Relaxed structures: P-3m1 Co2AlSi2(01-11) on Fm-3m Na2S(110)

4 cells of Co2AlSi2(01-11) on 3 of Na2S(110), with [2-1-10] along [1-1-2]; the film is strained by +2.1% and −1.3% in the plane and +0.1% along its normal. The learned potential PET-MAD placed the film on the substrate, for up to three pairs of terminations. DFT then relaxed up to 6 Å on each side of the interface, with the rest of the substrate held and the rest of the film rigid, and the same atoms of each slab alone.

The interface (20 Al, 40 Co, 48 Na, 24 S and 40 Si atoms), relaxed in r2SCAN+rVV10:
172
Lattice="4.5791 6.4759 0 -9.1583 6.4759 0 0 0 43.2" pbc="T T F"
Na 0.003 1.747 6.503
S -2.285 3.237 6.531
Na -4.575 4.723 6.509
Na 0.004 4.723 6.509
Na -4.576 8.223 6.503
Na 0.003 8.223 6.503
S -6.864 9.713 6.531
S -2.285 9.713 6.531
Na -4.575 11.199 6.509
S 0 0.001 8.684
S -4.579 6.477 8.684
S 0 6.477 8.684
Na -2.289 1.627 8.764
Na -2.29 4.849 8.761
Na 2.289 4.849 8.761
Na -6.868 8.103 8.764
Na -2.289 8.103 8.764
Na -2.29 11.325 8.761
Na 0 1.619 11.032
S -2.29 3.238 11.032
S 2.29 3.238 11.032
Na -4.579 4.857 11.032
Na 0 4.857 11.032
Na -4.579 8.095 11.032
Na 0 8.095 11.032
S -2.29 9.714 11.032
Na -4.579 11.333 11.032
S 0 0 13.322
Na -2.29 1.619 13.322
Na -6.869 4.857 13.322
Na -2.29 4.857 13.322
Na 2.29 4.857 13.322
S -4.579 6.476 13.322
S 0 6.476 13.322
Na -6.869 8.095 13.322
Na -2.29 8.095 13.322
Na 0 1.619 15.611
S -2.29 3.238 15.611
S 2.29 3.238 15.611
Na -4.579 4.857 15.611
Na 0 4.857 15.611
Na -4.579 8.095 15.611
Na 0 8.095 15.611
S -2.29 9.714 15.611
Na -4.579 11.333 15.611
S 0 0 17.901
Na -2.29 1.619 17.901
Na -6.869 4.857 17.901
Na -2.29 4.857 17.901
Na 2.29 4.857 17.901
S -4.579 6.476 17.901
S 0 6.476 17.901
Na -6.869 8.095 17.901
Na -2.29 8.095 17.901
Na 0.014 1.655 20.125
Na -4.509 4.858 20.125
S -2.231 9.731 20.11
Na -4.591 11.269 20.076
S -2.303 3.245 20.206
S 2.279 3.25 20.212
Na 0.001 8.082 20.178
Na -4.585 8.166 20.223
Na 0.004 4.841 20.291
Na -6.769 5.046 22.142
S -4.484 12.861 22.234
Na 2.335 7.967 22.394
Na -2.452 4.967 22.549
S -0.156 6.481 22.521
Na -2.16 8.435 22.531
S -4.621 6.75 22.574
Na -7.116 8.187 22.595
Na 2.621 4.645 22.66
Al -8.378 6.007 24.563
Si -0.346 2.761 24.685
Si -3.783 7.596 24.676
Co -0.079 5.095 24.788
Al -0.164 7.529 24.798
Si -6.152 4.385 24.869
Co -5.908 6.652 24.893
Si 1.961 6.144 24.993
Co -3.622 9.964 24.971
Co -2.475 1.905 25.105
Al -2.293 4.237 25.331
Al -5.77 9.05 25.252
Co -4.458 3.268 25.749
Co -7.9 8.12 25.743
Co -2.147 6.56 25.788
Co -5.584 11.384 25.775
Si 1.318 4.015 26.192
Si -4.378 5.661 26.189
Si -2.113 8.88 26.221
Si -0.902 0.855 26.256
Si -0.62 5.464 27.106
Si -6.367 7.051 27.124
Si -4.1 10.291 27.21
Si -2.947 2.255 27.287
Co -8.559 6.173 27.503
Co -0.543 7.827 27.509
Co -6.31 9.451 27.549
Co -2.885 4.603 27.584
Al 0.731 2.042 28.031
Al -5.04 3.692 28.005
Al 2.996 5.309 28.014
Al -2.715 6.927 28.03
Co -1.433 1.165 28.525
Co 0.819 4.41 28.483
Co -4.893 6.035 28.494
Co -2.598 9.253 28.514
Si -1.377 3.574 28.875
Si -7.113 5.183 28.879
Si 0.888 6.784 28.879
Si -4.846 8.397 28.874
Si 0.06 0.089 29.866
Si 2.35 3.326 29.866
Si -3.374 4.945 29.866
Si -1.084 8.183 29.866
Co 0.121 2.483 30.265
Co -5.603 4.102 30.265
Co 2.411 5.721 30.265
Co -3.313 7.34 30.265
Al -2.039 1.582 30.735
Al 0.251 4.819 30.735
Al -5.473 6.439 30.735
Al -3.183 9.676 30.735
Co -1.909 3.919 31.206
Co -7.633 5.538 31.206
Co 0.381 7.157 31.206
Co -5.343 8.776 31.206
Si -4.137 3.072 31.601
Si -1.847 6.31 31.601
Si -7.571 7.929 31.601
Si -5.281 11.167 31.601
Si -0.395 2.852 32.586
Si -6.119 4.471 32.586
Si 1.894 6.09 32.586
Si -3.829 7.709 32.586
Co -2.623 1.999 32.956
Co -0.334 5.237 32.956
Co -6.058 6.856 32.956
Co -3.768 10.094 32.956
Al -2.506 4.345 33.436
Al -8.23 5.964 33.436
Al -0.217 7.583 33.436
Al -5.941 9.202 33.436
Co 1.069 1.817 33.906
Co -4.655 3.437 33.906
Co 3.358 5.055 33.906
Co -2.366 6.674 33.906
Si -1.153 0.961 34.309
Si 1.136 4.199 34.309
Si -4.588 5.818 34.309
Si -2.298 9.056 34.309
Si -3.149 2.374 35.261
Si -0.859 5.612 35.261
Si -6.583 7.231 35.261
Si -4.294 10.469 35.261
Co -3.064 4.743 35.666
Co -8.788 6.362 35.666
Co -0.775 7.981 35.666
Co -6.499 9.6 35.666
Al 0.583 2.163 36.357
Al -5.141 3.782 36.357
Al 2.873 5.401 36.357
Al -2.851 7.02 36.357
Co -1.674 1.331 36.507
Co 0.615 4.569 36.507
Co -5.109 6.188 36.507
Co -2.819 9.426 36.507
Si -1.482 3.626 36.754
Si -7.206 5.245 36.754
Si 0.807 6.864 36.754
Si -4.917 8.483 36.754

The strained slab of P-3m1 Co2AlSi2(01-11) alone (20 Al, 40 Co and 40 Si atoms), relaxed in r2SCAN+rVV10:
100
Lattice="4.5791 6.4759 0 -9.1583 6.4759 0 0 0 25.6" pbc="T T F"
Si -0.329 2.824 6.835
Si -6.053 4.442 6.835
Si 1.961 6.061 6.835
Si -3.763 7.68 6.835
Co -2.446 1.892 7.053
Al -2.423 4.304 7.085
Co -0.156 5.13 7.053
Al -8.147 5.923 7.085
Co -5.88 6.749 7.053
Al -0.133 7.542 7.086
Al -5.857 9.161 7.086
Co -3.591 9.987 7.053
Co -4.444 3.305 7.841
Co -2.155 6.543 7.841
Co -7.879 8.162 7.841
Co -5.589 11.4 7.841
Si -0.943 0.83 8.272
Si 1.346 4.068 8.272
Si -4.378 5.687 8.272
Si -2.088 8.925 8.272
Si -2.935 2.238 9.256
Si -0.646 5.476 9.256
Si -6.37 7.095 9.256
Si -4.08 10.333 9.256
Co -2.854 4.609 9.599
Co -8.578 6.228 9.599
Co -0.565 7.847 9.599
Co -6.289 9.466 9.599
Al 0.711 2.088 10.082
Al -5.013 3.707 10.082
Al 3 5.326 10.082
Al -2.724 6.945 10.082
Co -1.451 1.189 10.575
Co 0.839 4.427 10.575
Co -4.885 6.046 10.575
Co -2.595 9.284 10.575
Si -1.392 3.577 10.937
Si -7.116 5.196 10.937
Si 0.897 6.815 10.937
Si -4.827 8.434 10.937
Si 0.065 0.11 11.93
Si 2.355 3.348 11.93
Si -3.369 4.967 11.93
Si -1.08 8.205 11.93
Co 0.126 2.505 12.329
Co -5.598 4.123 12.329
Co 2.415 5.742 12.329
Co -3.309 7.361 12.329
Al -2.034 1.603 12.799
Al 0.256 4.841 12.799
Al -5.468 6.46 12.799
Al -3.179 9.698 12.799
Co -1.904 3.941 13.27
Co -7.628 5.56 13.27
Co 0.385 7.179 13.27
Co -5.339 8.798 13.27
Si -4.132 3.094 13.665
Si -1.842 6.332 13.665
Si -7.566 7.95 13.665
Si -5.277 11.188 13.665
Si -0.39 2.873 14.65
Si -6.114 4.492 14.65
Si 1.899 6.111 14.65
Si -3.825 7.73 14.65
Co -2.619 2.021 15.02
Co -0.329 5.259 15.02
Co -6.053 6.878 15.02
Co -3.764 10.116 15.02
Al -2.502 4.366 15.5
Al -8.225 5.985 15.5
Al -0.212 7.604 15.5
Al -5.936 9.223 15.5
Co 1.073 1.839 15.969
Co -4.651 3.458 15.969
Co 3.363 5.077 15.969
Co -2.361 6.696 15.969
Si -1.149 0.983 16.372
Si 1.141 4.221 16.372
Si -4.583 5.839 16.372
Si -2.293 9.077 16.372
Si -3.144 2.396 17.325
Si -0.855 5.634 17.325
Si -6.579 7.253 17.325
Si -4.289 10.491 17.325
Co -3.06 4.764 17.73
Co -8.784 6.383 17.73
Co -0.77 8.002 17.73
Co -6.494 9.621 17.73
Al 0.588 2.185 18.421
Al -5.136 3.804 18.421
Al 2.877 5.423 18.421
Al -2.847 7.042 18.421
Co -1.67 1.353 18.571
Co 0.62 4.591 18.571
Co -5.104 6.21 18.571
Co -2.814 9.447 18.571
Si -1.478 3.647 18.818
Si -7.202 5.266 18.818
Si 0.812 6.885 18.818
Si -4.912 8.504 18.818
